Relaxed point defects in Ba2MgH2S2 (I4/mmm)

Each is one defect in a periodic cell, named by the atoms that it adds and removes. Nearby atoms may have rearranged, and its site needn't be the most stable one. Unless it was free, the lattice is the bulk crystal's, which may come from another functional.

K in place of one Ba atom (Ba13H14KMg7S14, charge -1), loosely relaxed in r2SCAN:
49
Lattice="8.8462 -4.4231 0 2.2116 6.6347 -7.7908 2.2116 6.6347 7.7908" pbc="T T T"
Ba 4.411 4.432 -5.619
Ba 8.864 4.416 -5.624
S 2.211 6.633 -5.391
S 6.644 2.218 -5.313
S 6.635 6.628 -5.318
S 8.842 -0.01 -2.485
S 4.445 4.4 -2.478
S 8.837 4.454 -2.47
S 4.439 8.872 -2.483
K 2.221 6.639 -2.259
Ba 2.223 2.253 -2.153
Ba 6.679 2.22 -2.143
Ba 6.585 6.632 -2.147
Ba 11.064 6.605 -2.149
H 8.832 -2.207 -0.021
H 2.249 0.008 -0.039
Mg 4.432 0.01 -0.011
H 6.611 -0.015 0.008
Mg 8.869 0.005 -0.024
H 4.448 2.19 0.022
H 8.75 2.207 0.038
Mg 4.416 4.448 -0.02
H 6.64 4.429 0.029
Mg 8.864 4.402 -0.009
H 11.06 4.531 0.043
H 4.52 6.642 0.046
H 8.83 6.659 0.012
Mg 4.401 8.845 -0.023
Mg 8.851 8.837 -0.007
H 11.032 8.845 -0.039
H 6.671 8.862 0.007
H 4.445 11.057 -0.021
H 2.217 4.315 0.05
Ba 6.645 2.206 2.125
Ba 11.055 2.216 2.113
Ba 6.646 6.641 2.125
Ba 2.203 2.195 2.168
Ba 11.074 6.643 2.156
S 8.853 -0.001 2.469
S 4.423 4.426 2.471
S 8.851 4.422 2.48
S 4.424 8.838 2.468
S 6.63 2.208 5.299
S 2.221 6.642 5.285
S 6.647 6.643 5.295
Ba 4.417 4.424 5.649
Ba 8.857 4.424 5.65
H 6.637 4.425 7.776
Mg 2.211 6.634 7.76

K in place of one Ba atom (Ba13H14KMg7S14, charge +1), loosely relaxed in r2SCAN:
49
Lattice="8.8462 -4.4231 0 2.2116 6.6347 -7.7908 2.2116 6.6347 7.7908" pbc="T T T"
Ba 4.395 4.41 -5.628
Ba 8.788 4.331 -5.518
S 11.02 2.174 -5.408
S 6.598 2.173 -5.282
S 6.622 6.557 -5.281
K 2.263 6.676 -2.458
S 4.417 8.868 -2.478
S 8.812 4.345 -2.353
S 8.85 -0.018 -2.295
S 4.335 4.393 -2.345
Ba 2.227 2.148 -2.164
Ba 6.567 2.176 -2.199
Ba 6.56 6.639 -2.156
Ba 11.047 6.576 -2.189
H 10.628 1.336 -0.16
H 10.099 1.876 -0.164
H 8.569 -2.389 -0.021
Mg 8.369 -0.498 -0.025
H 6.476 -0.299 0.013
Mg 4.39 -0.054 -0.001
H 2.261 0.03 -0.016
H 4.631 2.038 0.014
H 6.7 4.54 0.038
Mg 4.777 4.571 0.005
Mg 8.921 4.799 0.008
H 8.732 6.725 0.036
H 10.962 8.716 -0.03
Mg 13.156 8.752 -0.015
Mg 4.429 8.892 -0.004
H 6.636 8.904 0.019
Mg 8.798 8.85 0.002
H 4.491 11.045 -0.017
H 8.772 10.981 -0.005
H 11.03 4.794 0.061
H 4.661 6.675 0.067
S 8.899 0.029 2.241
Ba 2.196 2.085 2.243
Ba 6.534 2.161 2.214
Ba 6.608 6.646 2.17
Ba 11.06 6.633 2.24
Ba 2.291 6.699 2.33
S 8.807 4.318 2.387
S 4.317 4.379 2.373
S 4.426 8.867 2.509
S 6.592 2.146 5.285
S 11.034 2.179 5.334
S 6.618 6.573 5.281
Ba 8.746 4.332 5.58
Ba 4.41 4.383 5.689

K in place of one Ba atom (Ba13H14KMg7S14, charge +3), relaxed in r2SCAN:
49
Lattice="8.8462 -4.4231 0 2.2116 6.6347 -7.7908 2.2116 6.6347 7.7908" pbc="T T T"
Ba 8.787 4.486 -5.914
Ba 4.397 4.43 -5.582
S 6.578 2.237 -5.45
S 6.654 6.63 -5.387
S 9.822 2.22 -3.7
S 9.064 0.486 -2.839
S 9.072 3.936 -2.766
S 4.444 4.432 -2.47
S 4.461 8.845 -2.468
Ba 6.495 2.156 -2.24
Ba 2.2 2.301 -2.229
Ba 6.631 6.638 -2.24
Ba 11.08 6.569 -2.175
K 2.615 6.6 -1.363
H 8.818 6.182 -0.368
H 7.048 -0.095 -0.295
H 4.398 -2.11 -0.05
H 4.442 2.171 -0.068
H 6.753 4.137 -0.149
Mg 8.627 9.165 -0.059
Mg 4.145 0.056 -0.032
H 1.96 4.222 -0.034
Mg 4.693 4.239 -0.048
Mg 8.907 4.258 0.018
H 10.97 4.458 0.034
H 4.892 6.723 0.034
Mg 4.639 8.753 -0.013
H 6.623 9.137 -0.039
H 2.101 0.048 0.125
Mg 8.925 0.206 0.105
H 8.908 2.205 0.075
H 11.26 8.927 0.097
H 8.892 -2.478 0.197
H 4.446 11.409 0.222
Ba 10.925 6.596 1.805
Ba 6.675 2.2 2.195
Ba 2.224 2.283 2.156
Ba 11.046 2.256 2.17
Ba 6.608 6.636 2.171
S 4.396 4.406 2.356
S 4.38 8.938 2.425
S 8.808 -0.055 2.547
S 8.828 4.462 2.489
S 11.044 2.258 5.184
S 6.67 2.215 5.349
S 6.559 6.652 5.32
Ba 4.38 4.438 5.503
Ba 8.792 4.429 5.546
Mg 11.053 2.253 7.553

K in place of one Ba atom (Ba13H14KMg7S14, atomic moments summing to 0.2 μB), loosely relaxed in r2SCAN:
49
Lattice="8.8462 -4.4231 0 2.2116 6.6347 -7.7908 2.2116 6.6347 7.7908" pbc="T T T"
Ba 4.401 4.418 -5.609
Ba 8.815 4.36 -5.547
S 11.039 2.191 -5.391
S 6.611 2.19 -5.299
S 6.623 6.594 -5.304
S 4.425 8.864 -2.468
S 8.814 -0.052 -2.405
S 4.396 4.395 -2.413
S 8.819 4.411 -2.411
K 2.221 6.643 -2.325
Ba 2.218 2.203 -2.174
Ba 6.635 2.2 -2.196
Ba 6.575 6.629 -2.159
Ba 11.046 6.591 -2.187
H 10.42 1.012 -0.075
H 9.83 1.601 -0.069
H 8.657 -2.289 -0.01
Mg 8.55 -0.317 -0.022
H 6.556 -0.165 0.021
H 2.242 0.015 -0.025
Mg 4.393 -0.02 -0.003
H 4.526 2.144 0.019
Mg 4.65 4.497 0.004
H 6.654 4.454 0.031
Mg 8.911 4.665 0.002
H 11.051 4.71 0.049
H 8.768 6.675 0.028
Mg 8.814 8.84 0.001
H 10.991 8.771 -0.03
Mg 13.215 8.795 -0.021
Mg 4.42 8.877 -0.004
H 6.649 8.899 0.01
H 8.809 11.013 -0.01
H 4.489 11.056 -0.021
H 4.633 6.661 0.051
Ba 2.2 2.146 2.221
Ba 6.589 2.187 2.198
Ba 6.622 6.639 2.158
Ba 11.057 6.639 2.215
Ba 2.24 6.652 2.199
S 8.846 -0.014 2.375
S 4.381 4.4 2.444
S 8.822 4.377 2.437
S 4.418 8.85 2.492
S 6.599 2.173 5.299
S 11.047 2.195 5.305
S 6.631 6.614 5.299
Ba 8.792 4.363 5.594
Ba 4.411 4.408 5.655

K in place of one Ba atom (Ba13H14KMg7S14, charge +2, atomic moments summing to 0.6 μB), loosely relaxed in r2SCAN:
49
Lattice="8.8462 -4.4231 0 2.2116 6.6347 -7.7908 2.2116 6.6347 7.7908" pbc="T T T"
Ba 4.397 4.4 -5.639
Ba 8.788 4.339 -5.527
S 11.022 2.179 -5.408
S 6.598 2.182 -5.29
S 6.62 6.554 -5.285
K 2.272 6.669 -2.457
S 4.424 8.858 -2.483
S 8.828 4.34 -2.366
S 4.344 4.384 -2.357
S 8.849 -0.018 -2.307
Ba 2.213 2.138 -2.194
Ba 6.575 2.175 -2.22
Ba 6.582 6.632 -2.162
Ba 11.049 6.598 -2.216
H 10.59 1.342 -0.158
H 10.062 1.889 -0.162
H 8.576 -2.375 -0.01
Mg 8.378 -0.488 -0.025
H 6.484 -0.267 0.017
Mg 4.389 -0.064 -0.003
H 2.256 0.013 -0.012
H 4.596 2.062 0.017
Mg 4.785 4.564 -0.001
H 6.706 4.552 0.009
Mg 8.919 4.806 0.001
H 11.038 4.776 0.03
H 4.655 6.66 0.037
H 8.752 6.724 0.026
H 10.97 8.726 -0.021
Mg 8.807 8.841 -0.003
Mg 13.173 8.763 -0.022
Mg 4.424 8.896 -0.005
H 6.639 8.901 0.007
H 4.479 11.046 -0.019
H 8.772 10.99 -0.008
S 8.897 0.017 2.249
Ba 2.201 2.096 2.224
Ba 6.545 2.159 2.225
Ba 6.616 6.647 2.158
Ba 11.05 6.626 2.227
S 8.811 4.324 2.376
S 4.332 4.384 2.366
Ba 2.286 6.692 2.356
S 4.427 8.869 2.497
S 6.588 2.152 5.289
S 11.034 2.176 5.337
S 6.62 6.574 5.282
Ba 8.766 4.328 5.557
Ba 4.404 4.392 5.664
